Relaxed structures from a DFT study of the etch step (*O)2SiF2 + Cl(g) → (*O)SiClF2 + *O• (Cl• breaking the Si-O back bond, from the Si side; once the site has reacted with 1 HF) on amorphous SiO2 with 4.1 F per nm²

They can include metastable forms and reference structures, such as a clean host or a free molecule. Learned potentials proposed many of the starting structures, and made any amorphous part.

A slab (F6H6O54Si29), relaxed in r2SCAN+rVV10 with the first 34 atoms held:
95
Lattice="12.0481 0 0 -0.1842 12.0409 0 0 0 25" pbc="T T F"
H 6.495 8.504 6
H 1.397 2.37 6.221
H 5.891 4.253 6.189
H 11.44 11.547 6.235
O 0.269 11.591 6.618
O 0.771 2.226 6.933
O 8.161 3.645 7.092
H 10.633 4.226 7.212
Si 6.606 3.958 7.436
Si 6.571 8.685 7.449
Si 0.771 0.764 7.654
O 7.192 10.182 7.744
H 2.94 4.14 7.884
Si 9.444 3.98 8.027
O 5.941 2.668 8.148
O 7.549 7.546 8.092
O 5.076 8.57 8.086
O 2.237 0.405 8.21
O 6.488 5.182 8.481
O 9.145 0.083 8.704
O 11.695 0.874 8.784
O 9.067 5.368 8.81
O 3.884 10.753 8.875
O 9.703 2.679 8.951
Si 7.654 6.183 8.968
Si 7.948 10.878 9.001
Si 3.326 0.06 9.347
Si 10.2 1.178 9.301
Si 4.285 9.267 9.312
O 8.806 9.659 9.647
O 2.968 8.441 9.835
O 6.863 11.426 10.101
O 5.329 9.28 10.562
O 2.308 11.819 10.685
Si 3.013 4.297 9.33
O 3.01 5.892 9.467
O 4.47 1.164 9.659
Si 5.36 2.515 9.661
O 4.383 3.748 9.987
O 1.804 3.59 10.148
O 7.308 6.457 10.519
Si 2.848 7.024 10.577
O 6.538 2.622 10.782
O 10.346 1.1 10.902
Si 9.182 9.48 11.223
O 1.405 6.794 11.285
O 10.661 10.021 11.499
O 11.737 3.281 11.552
O 4.128 7.036 11.585
Si 1.307 3.313 11.668
O 9.006 7.964 11.737
Si 7.102 11.496 11.709
O 9.047 3.185 11.756
Si 10.459 2.369 11.912
Si 4.971 8.398 11.921
Si 7.613 2.446 11.978
Si 7.664 7.081 11.957
Si 1.999 0.288 12.134
O 7.957 0.871 12.056
O 8.146 10.35 12.099
O 1.962 1.921 12.213
O 0.312 11.819 12.344
O 6.406 7.951 12.521
O 1.714 4.577 12.633
Si 1.179 6.115 12.747
O 5.848 11.359 12.73
Si 11.41 10.611 12.802
O 3.998 9.26 12.877
O 7.987 5.923 13.028
O 11.709 6.101 13.347
O 0.234 9.36 13.338
O 2.737 11.609 13.258
O 10.722 1.834 13.402
O 7.096 2.813 13.472
O 1.923 7.184 13.732
O 10.361 11.259 13.873
Si 3.354 10.279 13.962
Si 1.132 8.479 14.36
Si 5.895 11.384 14.374
Si 10.265 0.713 14.459
Si 8.536 5.67 14.51
F 9.183 4.232 14.575
O 8.74 1.058 14.848
Si 7.374 1.923 14.815
O 6.187 0.84 14.932
Si 11.296 6.489 14.887
O 9.7 6.707 14.929
O 2.27 9.494 14.884
F 7.116 10.519 14.854
O 4.539 10.75 14.94
O 0.055 7.811 15.383
F 7.363 5.761 15.535
F 11.142 0.86 15.752
F 11.687 5.294 15.829
F 7.296 2.875 16.051

A slab (F7H7O54Si29), relaxed in r2SCAN+rVV10 with the first 34 atoms held:
97
Lattice="12.0481 0 0 -0.1842 12.0409 0 0 0 25" pbc="T T F"
H 6.495 8.504 6
H 1.397 2.37 6.221
H 5.891 4.253 6.189
H 11.44 11.547 6.235
O 0.269 11.591 6.618
O 0.771 2.226 6.933
O 8.161 3.645 7.092
H 10.633 4.226 7.212
Si 6.606 3.958 7.436
Si 6.571 8.685 7.449
Si 0.771 0.764 7.654
O 7.192 10.182 7.744
H 2.94 4.14 7.884
Si 9.444 3.98 8.027
O 5.941 2.668 8.148
O 7.549 7.546 8.092
O 5.076 8.57 8.086
O 2.237 0.405 8.21
O 6.488 5.182 8.481
O 9.145 0.083 8.704
O 11.695 0.874 8.784
O 9.067 5.368 8.81
O 3.884 10.753 8.875
O 9.703 2.679 8.951
Si 7.654 6.183 8.968
Si 7.948 10.878 9.001
Si 3.326 0.06 9.347
Si 10.2 1.178 9.301
Si 4.285 9.267 9.312
O 8.806 9.659 9.647
O 2.968 8.441 9.835
O 6.863 11.426 10.101
O 5.329 9.28 10.562
O 2.308 11.819 10.685
Si 2.935 4.27 9.35
O 2.952 5.868 9.497
Si 5.338 2.523 9.643
O 4.479 1.151 9.66
O 4.305 3.706 9.995
O 1.702 3.581 10.181
O 7.352 6.486 10.522
Si 2.858 7.024 10.591
O 6.585 2.681 10.654
O 10.26 1.04 10.904
Si 9.284 9.535 11.195
O 1.449 6.804 11.363
O 10.837 9.895 11.385
O 4.16 7.037 11.571
Si 1.274 3.254 11.724
Si 7.168 11.542 11.707
O 11.71 3.071 11.793
O 9.004 8.062 11.774
O 9.022 3.133 11.88
Si 4.989 8.402 11.918
Si 10.359 2.207 12.031
Si 7.491 2.56 11.987
Si 7.695 7.133 11.954
O 8.426 10.6 12.049
Si 2.059 0.282 12.149
O 7.718 0.977 12.188
O 2.035 1.906 12.238
O 0.366 11.797 12.328
O 6.426 7.978 12.516
O 1.691 4.53 12.661
Si 11.646 10.425 12.675
Si 1.23 6.082 12.801
O 6.007 11.092 12.752
O 4.021 9.242 12.901
O 8.052 5.995 13.028
O 0.613 9.235 13.069
O 6.667 3.228 13.199
O 2.805 11.613 13.27
O 11.749 6.13 13.371
O 10.399 1.489 13.475
O 2.031 7.06 13.842
O 10.664 10.872 13.895
Si 3.435 10.298 13.983
H 6.999 3.111 14.095
Si 1.295 8.447 14.319
Si 6.138 10.98 14.372
Si 10.72 0.32 14.531
F 9.218 4.267 14.531
Si 8.593 5.712 14.501
F 7.043 9.751 14.759
Si 11.34 6.587 14.889
O 2.368 9.492 14.916
O 4.648 10.776 14.936
O 6.981 0.247 15.027
O 9.74 6.752 14.956
F 0.035 0.662 15.243
O 0.076 7.957 15.284
F 7.415 5.745 15.53
O 9.564 0.307 15.653
F 11.779 5.459 15.895
Si 8.095 0.797 16.039
F 7.978 2.366 15.97
F 7.784 0.355 17.506

A slab (F7H7O54Si29), relaxed in r2SCAN+rVV10 with the first 34 atoms held:
97
Lattice="12.0481 0 0 -0.1842 12.0409 0 0 0 25" pbc="T T F"
H 6.495 8.504 6
H 1.397 2.37 6.221
H 5.891 4.253 6.189
H 11.44 11.547 6.235
O 0.269 11.591 6.618
O 0.771 2.226 6.933
O 8.161 3.645 7.092
H 10.633 4.226 7.212
Si 6.606 3.958 7.436
Si 6.571 8.685 7.449
Si 0.771 0.764 7.654
O 7.192 10.182 7.744
H 2.94 4.14 7.884
Si 9.444 3.98 8.027
O 5.941 2.668 8.148
O 7.549 7.546 8.092
O 5.076 8.57 8.086
O 2.237 0.405 8.21
O 6.488 5.182 8.481
O 9.145 0.083 8.704
O 11.695 0.874 8.784
O 9.067 5.368 8.81
O 3.884 10.753 8.875
O 9.703 2.679 8.951
Si 7.654 6.183 8.968
Si 7.948 10.878 9.001
Si 3.326 0.06 9.347
Si 10.2 1.178 9.301
Si 4.285 9.267 9.312
O 8.806 9.659 9.647
O 2.968 8.441 9.835
O 6.863 11.426 10.101
O 5.329 9.28 10.562
O 2.308 11.819 10.685
Si 2.955 4.271 9.351
O 2.985 5.868 9.499
Si 5.344 2.513 9.638
O 4.482 1.147 9.658
O 4.324 3.702 10.004
O 1.721 3.585 10.176
O 7.33 6.465 10.524
O 6.61 2.641 10.636
Si 2.865 7.025 10.591
O 10.264 1.06 10.906
Si 9.232 9.509 11.212
O 1.447 6.798 11.344
O 10.766 9.914 11.433
O 4.158 7.045 11.582
Si 1.279 3.259 11.716
Si 7.133 11.54 11.708
O 11.712 3.106 11.763
O 9 8.013 11.758
O 9.03 3.166 11.881
Si 4.991 8.41 11.928
Si 10.375 2.23 12.03
Si 7.536 2.529 11.952
Si 7.679 7.104 11.958
Si 2.031 0.276 12.142
O 8.293 10.496 12.079
O 7.805 0.958 12.165
O 2.011 1.899 12.227
O 0.339 11.79 12.29
O 6.429 7.979 12.524
O 1.701 4.533 12.654
Si 11.602 10.447 12.703
O 5.883 11.285 12.715
Si 1.222 6.08 12.783
O 4.034 9.255 12.912
O 8.01 5.957 13.04
O 0.563 9.247 13.095
O 6.716 3.136 13.206
O 11.738 6.116 13.345
O 2.765 11.599 13.267
O 10.42 1.55 13.484
O 2.015 7.068 13.819
O 10.651 10.934 13.926
Si 3.417 10.297 13.988
F 4.313 2.686 14.053
Si 1.269 8.441 14.319
Si 5.935 11.515 14.337
Si 5.834 2.56 14.419
Si 10.785 0.394 14.556
Si 8.462 5.797 14.569
O 6.191 1.03 14.735
F 8.867 4.297 14.822
Si 11.317 6.558 14.863
O 9.721 6.737 14.927
O 2.358 9.474 14.915
O 4.605 10.838 14.937
F 7.198 10.804 14.926
F 0.194 0.734 15.081
O 0.063 7.915 15.284
F 7.279 6.164 15.523
F 6.102 3.422 15.696
O 9.728 0.366 15.763
F 11.733 5.409 15.855
H 9.491 1.19 16.192

A slab (F7H7O54Si29), relaxed in r2SCAN+rVV10 with the first 34 atoms held:
97
Lattice="12.0481 0 0 -0.1842 12.0409 0 0 0 25" pbc="T T F"
H 6.495 8.504 6
H 1.397 2.37 6.221
H 5.891 4.253 6.189
H 11.44 11.547 6.235
O 0.269 11.591 6.618
O 0.771 2.226 6.933
O 8.161 3.645 7.092
H 10.633 4.226 7.212
Si 6.606 3.958 7.436
Si 6.571 8.685 7.449
Si 0.771 0.764 7.654
O 7.192 10.182 7.744
H 2.94 4.14 7.884
Si 9.444 3.98 8.027
O 5.941 2.668 8.148
O 7.549 7.546 8.092
O 5.076 8.57 8.086
O 2.237 0.405 8.21
O 6.488 5.182 8.481
O 9.145 0.083 8.704
O 11.695 0.874 8.784
O 9.067 5.368 8.81
O 3.884 10.753 8.875
O 9.703 2.679 8.951
Si 7.654 6.183 8.968
Si 7.948 10.878 9.001
Si 3.326 0.06 9.347
Si 10.2 1.178 9.301
Si 4.285 9.267 9.312
O 8.806 9.659 9.647
O 2.968 8.441 9.835
O 6.863 11.426 10.101
O 5.329 9.28 10.562
O 2.308 11.819 10.685
Si 2.958 4.268 9.353
O 2.984 5.865 9.498
Si 5.347 2.511 9.638
O 4.483 1.146 9.66
O 4.33 3.702 10.006
O 1.726 3.577 10.178
O 7.332 6.469 10.524
O 6.621 2.63 10.627
Si 2.865 7.022 10.589
O 10.256 1.048 10.905
Si 9.233 9.515 11.213
O 1.448 6.795 11.343
O 10.767 9.92 11.426
O 4.162 7.04 11.576
Si 1.283 3.251 11.719
Si 7.13 11.547 11.707
O 11.719 3.081 11.766
O 8.998 8.022 11.763
O 9.043 3.154 11.885
Si 4.991 8.406 11.925
Si 10.381 2.208 12.04
Si 7.542 2.539 11.95
Si 7.681 7.107 11.959
Si 2.036 0.273 12.144
O 8.29 10.504 12.082
O 7.784 0.964 12.193
O 2.024 1.895 12.232
O 0.345 11.79 12.299
O 6.429 7.982 12.525
O 1.696 4.529 12.653
Si 11.606 10.444 12.699
O 5.869 11.287 12.704
Si 1.219 6.075 12.782
O 4.028 9.245 12.907
O 8.012 5.961 13.037
O 0.571 9.243 13.084
O 6.722 3.19 13.179
O 11.734 6.116 13.34
O 2.775 11.595 13.267
O 10.424 1.514 13.483
O 2.012 7.061 13.82
F 4.255 2.936 13.914
O 10.65 10.915 13.921
Si 3.41 10.281 13.985
Si 5.743 2.69 14.347
Si 1.263 8.435 14.314
Si 5.852 11.612 14.304
Si 10.748 0.369 14.581
O 5.959 1.13 14.649
Si 8.454 5.805 14.572
F 8.841 4.308 14.835
Si 11.312 6.555 14.86
O 9.718 6.743 14.924
O 2.353 9.466 14.915
O 4.607 10.82 14.932
F 7.183 11.058 14.957
F 0.123 0.72 15.171
O 0.054 7.917 15.276
F 7.268 6.204 15.51
F 6.013 3.516 15.644
H 8.729 11.887 15.73
O 9.697 0.399 15.787
F 11.733 5.41 15.851

A slab (ClF7H7O54Si29, net moment 1 μB), relaxed in r2SCAN+rVV10 with the first 34 atoms held:
98
Lattice="12.0481 0 0 -0.1842 12.0409 0 0 0 25" pbc="T T F"
H 6.495 8.504 6
H 1.397 2.37 6.221
H 5.891 4.253 6.189
H 11.44 11.547 6.235
O 0.269 11.591 6.618
O 0.771 2.226 6.933
O 8.161 3.645 7.092
H 10.633 4.226 7.212
Si 6.606 3.958 7.436
Si 6.571 8.685 7.449
Si 0.771 0.764 7.654
O 7.192 10.182 7.744
H 2.94 4.14 7.884
Si 9.444 3.98 8.027
O 5.941 2.668 8.148
O 7.549 7.546 8.092
O 5.076 8.57 8.086
O 2.237 0.405 8.21
O 6.488 5.182 8.481
O 9.145 0.083 8.704
O 11.695 0.874 8.784
O 9.067 5.368 8.81
O 3.884 10.753 8.875
O 9.703 2.679 8.951
Si 7.654 6.183 8.968
Si 7.948 10.878 9.001
Si 3.326 0.06 9.347
Si 10.2 1.178 9.301
Si 4.285 9.267 9.312
O 8.806 9.659 9.647
O 2.968 8.441 9.835
O 6.863 11.426 10.101
O 5.329 9.28 10.562
O 2.308 11.819 10.685
Si 2.959 4.266 9.354
O 2.981 5.864 9.498
Si 5.348 2.511 9.638
O 4.482 1.147 9.66
O 4.333 3.703 10.006
O 1.731 3.569 10.181
O 7.335 6.469 10.524
O 6.623 2.625 10.626
Si 2.865 7.022 10.589
O 10.252 1.044 10.905
Si 9.23 9.52 11.215
O 1.449 6.796 11.345
O 10.761 9.929 11.438
O 4.165 7.037 11.572
Si 1.288 3.245 11.722
Si 7.125 11.551 11.707
O 11.724 3.07 11.768
O 9 8.025 11.763
O 9.045 3.152 11.88
Si 4.993 8.402 11.925
Si 10.381 2.205 12.039
Si 7.542 2.543 11.951
Si 7.685 7.106 11.958
Si 2.04 0.269 12.146
O 8.283 10.505 12.084
O 7.774 0.967 12.206
O 2.033 1.892 12.239
O 0.347 11.792 12.306
O 6.432 7.978 12.524
O 1.694 4.527 12.652
Si 11.605 10.448 12.71
O 5.852 11.291 12.688
Si 1.218 6.074 12.782
O 4.034 9.233 12.918
O 8.022 5.96 13.035
O 0.566 9.244 13.094
O 6.727 3.213 13.172
O 11.732 6.114 13.34
O 2.783 11.576 13.252
O 10.416 1.513 13.484
O 2.011 7.059 13.82
F 4.242 3.121 13.871
O 10.659 10.925 13.938
Si 3.409 10.272 13.989
Si 5.699 2.756 14.317
Si 1.262 8.43 14.32
Si 5.812 11.662 14.275
Si 10.753 0.381 14.591
O 5.812 1.179 14.576
Si 8.462 5.792 14.568
F 8.86 4.294 14.818
Si 11.315 6.548 14.862
O 9.72 6.733 14.931
O 2.355 9.457 14.92
O 4.615 10.814 14.93
F 7.17 11.205 14.947
F 0.13 0.748 15.171
O 0.054 7.91 15.281
F 7.272 6.172 15.508
F 6.015 3.524 15.639
H 8.714 11.973 15.741
O 9.725 0.417 15.814
F 11.739 5.4 15.848
Cl 2.946 0.805 16.405

A slab (ClF7H7O54Si29, net moment 1 μB), relaxed in r2SCAN+rVV10 with the first 34 atoms held:
98
Lattice="12.0481 0 0 -0.1842 12.0409 0 0 0 25" pbc="T T F"
H 6.495 8.504 6
H 1.397 2.37 6.221
H 5.891 4.253 6.189
H 11.44 11.547 6.235
O 0.269 11.591 6.618
O 0.771 2.226 6.933
O 8.161 3.645 7.092
H 10.633 4.226 7.212
Si 6.606 3.958 7.436
Si 6.571 8.685 7.449
Si 0.771 0.764 7.654
O 7.192 10.182 7.744
H 2.94 4.14 7.884
Si 9.444 3.98 8.027
O 5.941 2.668 8.148
O 7.549 7.546 8.092
O 5.076 8.57 8.086
O 2.237 0.405 8.21
O 6.488 5.182 8.481
O 9.145 0.083 8.704
O 11.695 0.874 8.784
O 9.067 5.368 8.81
O 3.884 10.753 8.875
O 9.703 2.679 8.951
Si 7.654 6.183 8.968
Si 7.948 10.878 9.001
Si 3.326 0.06 9.347
Si 10.2 1.178 9.301
Si 4.285 9.267 9.312
O 8.806 9.659 9.647
O 2.968 8.441 9.835
O 6.863 11.426 10.101
O 5.329 9.28 10.562
O 2.308 11.819 10.685
Si 2.95 4.267 9.352
O 2.967 5.865 9.495
Si 5.342 2.515 9.64
O 4.479 1.149 9.659
O 4.325 3.708 10
O 1.723 3.57 10.182
O 7.331 6.478 10.521
Si 2.864 7.021 10.589
O 6.599 2.635 10.651
O 10.258 1.036 10.905
Si 9.228 9.521 11.214
O 1.453 6.799 11.353
O 10.768 9.913 11.425
O 4.168 7.033 11.566
Si 1.284 3.246 11.724
Si 7.122 11.553 11.707
O 9.048 3.145 11.846
O 11.72 3.067 11.78
O 8.993 8.03 11.768
Si 4.989 8.402 11.922
Si 10.377 2.201 12.036
Si 7.545 2.549 11.959
Si 7.678 7.111 11.959
Si 2.036 0.268 12.144
O 8.293 10.518 12.083
O 7.761 0.971 12.212
O 2.017 1.887 12.238
O 0.343 11.785 12.297
O 6.425 7.981 12.528
O 1.69 4.527 12.655
Si 11.618 10.429 12.69
O 5.842 11.282 12.669
Si 1.224 6.075 12.79
O 4.013 9.23 12.902
O 8.013 5.959 13.024
O 0.59 9.237 13.074
O 6.793 3.238 13.214
O 2.769 11.583 13.266
O 11.741 6.124 13.35
O 10.393 1.496 13.483
F 4.23 3.177 13.461
O 2.019 7.056 13.831
O 10.67 10.901 13.923
Si 3.41 10.27 13.984
Si 5.578 2.803 14.174
Si 5.753 11.72 14.24
Si 1.272 8.433 14.316
O 5.599 1.224 14.437
F 9.306 4.252 14.46
Si 8.608 5.658 14.479
Si 10.778 0.36 14.559
Si 11.323 6.569 14.871
O 9.724 6.744 14.916
O 2.356 9.463 14.923
O 4.615 10.812 14.915
F 7.133 11.376 14.935
F 0.142 0.737 15.148
O 0.056 7.939 15.277
F 5.62 3.583 15.523
F 7.458 5.666 15.535
H 8.747 11.869 15.707
O 9.756 0.317 15.816
F 11.758 5.439 15.872
Cl 8.203 2.171 16.56

A slab (ClF7H7O54Si29, net moment 1 μB), relaxed in r2SCAN+rVV10 with the first 34 atoms held:
98
Lattice="12.0481 0 0 -0.1842 12.0409 0 0 0 25" pbc="T T F"
H 6.495 8.504 6
H 1.397 2.37 6.221
H 5.891 4.253 6.189
H 11.44 11.547 6.235
O 0.269 11.591 6.618
O 0.771 2.226 6.933
O 8.161 3.645 7.092
H 10.633 4.226 7.212
Si 6.606 3.958 7.436
Si 6.571 8.685 7.449
Si 0.771 0.764 7.654
O 7.192 10.182 7.744
H 2.94 4.14 7.884
Si 9.444 3.98 8.027
O 5.941 2.668 8.148
O 7.549 7.546 8.092
O 5.076 8.57 8.086
O 2.237 0.405 8.21
O 6.488 5.182 8.481
O 9.145 0.083 8.704
O 11.695 0.874 8.784
O 9.067 5.368 8.81
O 3.884 10.753 8.875
O 9.703 2.679 8.951
Si 7.654 6.183 8.968
Si 7.948 10.878 9.001
Si 3.326 0.06 9.347
Si 10.2 1.178 9.301
Si 4.285 9.267 9.312
O 8.806 9.659 9.647
O 2.968 8.441 9.835
O 6.863 11.426 10.101
O 5.329 9.28 10.562
O 2.308 11.819 10.685
Si 2.939 4.276 9.35
O 2.971 5.872 9.5
Si 5.337 2.519 9.635
O 4.482 1.147 9.664
O 4.315 3.707 9.976
O 1.714 3.591 10.193
O 7.36 6.46 10.536
O 6.59 2.678 10.647
Si 2.863 7.026 10.596
O 10.246 1.034 10.904
Si 9.282 9.529 11.197
O 1.448 6.802 11.353
O 10.834 9.891 11.387
O 4.162 7.046 11.58
Si 1.27 3.254 11.731
Si 7.16 11.536 11.708
O 11.711 3.047 11.779
O 9.009 8.049 11.765
O 9.039 3.144 11.895
Si 4.989 8.415 11.924
Si 10.367 2.186 12.043
Si 7.528 2.548 11.955
Si 7.692 7.134 11.962
O 8.403 10.579 12.05
Si 2.05 0.281 12.149
O 7.734 0.977 12.169
O 2.038 1.907 12.243
O 0.359 11.798 12.322
O 6.432 8.004 12.51
O 1.63 4.535 12.678
Si 11.641 10.425 12.68
F 4.327 3.955 12.792
Si 1.204 6.097 12.795
O 5.981 11.148 12.754
O 4.029 9.256 12.906
O 8.002 6.035 13.104
O 0.62 9.243 13.076
O 6.769 3.221 13.211
O 2.796 11.614 13.271
O 11.719 6.18 13.351
O 10.391 1.481 13.486
O 2.028 7.061 13.831
Si 5.379 3.579 13.893
O 10.647 10.853 13.885
Si 3.444 10.309 13.989
Si 1.305 8.451 14.323
Si 6.126 11.143 14.39
Si 10.617 0.282 14.549
Si 8.336 6.123 14.678
F 5.548 4.821 14.829
F 7.151 10.03 14.803
Si 11.308 6.625 14.87
O 9.73 6.88 14.942
O 2.385 9.49 14.92
O 4.649 10.815 14.94
O 6.878 0.503 15.034
Cl 4.64 2.038 14.971
F 8.425 4.658 15.236
F 11.955 0.626 15.317
O 0.098 7.955 15.296
F 7.229 6.909 15.451
O 9.391 0.166 15.581
H 8.752 0.879 15.682
F 11.683 5.455 15.852

A slab (ClF7H7O54Si29, net moment 1 μB), relaxed in r2SCAN+rVV10 with the first 34 atoms held:
98
Lattice="12.0481 0 0 -0.1842 12.0409 0 0 0 25" pbc="T T F"
H 6.495 8.504 6
H 1.397 2.37 6.221
H 5.891 4.253 6.189
H 11.44 11.547 6.235
O 0.269 11.591 6.618
O 0.771 2.226 6.933
O 8.161 3.645 7.092
H 10.633 4.226 7.212
Si 6.606 3.958 7.436
Si 6.571 8.685 7.449
Si 0.771 0.764 7.654
O 7.192 10.182 7.744
H 2.94 4.14 7.884
Si 9.444 3.98 8.027
O 5.941 2.668 8.148
O 7.549 7.546 8.092
O 5.076 8.57 8.086
O 2.237 0.405 8.21
O 6.488 5.182 8.481
O 9.145 0.083 8.704
O 11.695 0.874 8.784
O 9.067 5.368 8.81
O 3.884 10.753 8.875
O 9.703 2.679 8.951
Si 7.654 6.183 8.968
Si 7.948 10.878 9.001
Si 3.326 0.06 9.347
Si 10.2 1.178 9.301
Si 4.285 9.267 9.312
O 8.806 9.659 9.647
O 2.968 8.441 9.835
O 6.863 11.426 10.101
O 5.329 9.28 10.562
O 2.308 11.819 10.685
Si 2.941 4.275 9.351
O 2.976 5.872 9.499
Si 5.338 2.518 9.635
O 4.483 1.146 9.663
O 4.313 3.702 9.983
O 1.712 3.593 10.191
O 7.36 6.46 10.536
O 6.592 2.675 10.645
Si 2.866 7.026 10.595
O 10.247 1.034 10.904
Si 9.282 9.529 11.197
O 1.451 6.799 11.352
O 10.833 9.891 11.388
O 4.164 7.048 11.58
Si 1.27 3.255 11.728
Si 7.16 11.537 11.709
O 11.711 3.05 11.777
O 9.009 8.048 11.765
O 9.038 3.145 11.893
Si 4.99 8.416 11.924
Si 10.367 2.189 12.041
Si 7.528 2.548 11.954
Si 7.691 7.134 11.962
O 8.402 10.579 12.05
Si 2.049 0.281 12.148
O 7.737 0.978 12.169
O 2.039 1.908 12.239
O 0.357 11.8 12.323
O 6.433 8.005 12.511
O 1.635 4.533 12.678
Si 11.639 10.426 12.682
F 4.378 4.141 12.833
Si 1.209 6.095 12.795
O 5.981 11.151 12.754
O 4.03 9.257 12.907
O 7.999 6.033 13.105
O 0.618 9.245 13.08
O 6.767 3.225 13.206
O 2.791 11.61 13.27
O 11.726 6.177 13.353
O 10.396 1.485 13.485
O 2.033 7.062 13.828
Si 5.39 3.604 13.904
O 10.644 10.855 13.886
Si 3.444 10.309 13.989
Si 1.308 8.45 14.323
Si 6.122 11.157 14.39
Si 10.598 0.281 14.546
Si 8.35 6.117 14.676
Cl 4.55 2.024 14.84
F 7.15 10.05 14.811
F 5.62 4.745 14.949
Si 11.311 6.627 14.869
O 9.734 6.894 14.931
O 2.388 9.49 14.921
O 4.646 10.82 14.94
O 6.85 0.53 15.025
F 8.473 4.649 15.22
F 11.914 0.629 15.35
O 0.105 7.953 15.299
O 9.341 0.156 15.542
F 7.24 6.882 15.464
H 8.761 0.906 15.704
F 11.674 5.456 15.855

A slab (ClF7H7O54Si29, net moment 1 μB), relaxed in r2SCAN+rVV10 with the first 34 atoms held:
98
Lattice="12.0481 0 0 -0.1842 12.0409 0 0 0 25" pbc="T T F"
H 6.495 8.504 6
H 1.397 2.37 6.221
H 5.891 4.253 6.189
H 11.44 11.547 6.236
O 0.269 11.59 6.618
O 0.771 2.226 6.933
O 8.161 3.645 7.092
H 10.634 4.226 7.212
Si 6.606 3.958 7.436
Si 6.571 8.685 7.449
Si 0.771 0.764 7.654
O 7.192 10.182 7.744
H 2.94 4.14 7.884
Si 9.444 3.98 8.027
O 5.941 2.668 8.148
O 7.549 7.546 8.092
O 5.076 8.57 8.086
O 2.237 0.405 8.21
O 6.488 5.182 8.481
O 9.145 0.083 8.704
O 11.695 0.874 8.784
O 9.067 5.368 8.81
O 3.884 10.753 8.875
O 9.703 2.679 8.951
Si 7.654 6.183 8.968
Si 7.948 10.878 9
Si 3.326 0.06 9.346
Si 10.2 1.178 9.301
Si 4.285 9.267 9.312
O 8.806 9.659 9.647
O 2.968 8.441 9.835
O 6.863 11.426 10.101
O 5.329 9.28 10.562
O 2.308 11.819 10.685
Si 2.957 4.271 9.35
O 2.969 5.868 9.49
Si 5.336 2.516 9.635
O 4.475 1.152 9.657
O 4.334 3.717 9.997
O 1.741 3.562 10.185
O 7.348 6.47 10.526
O 6.599 2.623 10.64
Si 2.864 7.021 10.587
O 10.261 1.026 10.904
Si 9.228 9.536 11.217
O 1.451 6.789 11.347
O 10.765 9.934 11.433
O 4.167 7.032 11.565
Si 1.314 3.235 11.729
Si 7.124 11.573 11.707
O 11.755 3.038 11.777
O 9 8.044 11.766
Si 7.582 2.571 11.917
O 9.1 3.143 11.862
Si 4.997 8.395 11.922
Si 10.417 2.173 12.047
Si 7.695 7.112 11.961
Si 2.042 0.259 12.148
O 8.287 10.531 12.083
O 7.769 0.995 12.206
O 2.059 1.882 12.248
O 0.346 11.79 12.307
O 6.433 7.974 12.523
O 1.704 4.52 12.659
Si 11.609 10.441 12.709
O 5.839 11.314 12.668
Si 1.221 6.066 12.783
O 4.035 9.222 12.917
O 8.065 5.988 13.041
O 6.861 3.457 13.092
O 0.574 9.239 13.091
O 11.735 6.099 13.341
O 2.775 11.563 13.261
F 4.342 3.343 13.358
O 10.43 1.488 13.494
O 2.011 7.05 13.824
O 10.662 10.906 13.939
Si 3.412 10.256 13.991
Si 5.712 11.778 14.225
Si 1.26 8.421 14.32
O 5.533 1.287 14.362
Si 10.784 0.359 14.602
Si 8.468 5.744 14.57
Si 4.693 2.61 14.705
F 8.841 4.229 14.754
Si 11.334 6.515 14.874
O 2.356 9.446 14.925
O 4.611 10.833 14.915
O 9.739 6.649 14.986
F 7.095 11.544 14.955
F 0.178 0.696 15.152
O 0.049 7.898 15.277
F 7.28 6.101 15.519
Cl 2.978 2.157 15.644
F 5.532 3.561 15.619
H 8.884 0.129 15.749
F 11.821 5.377 15.843
O 9.796 0.41 15.856
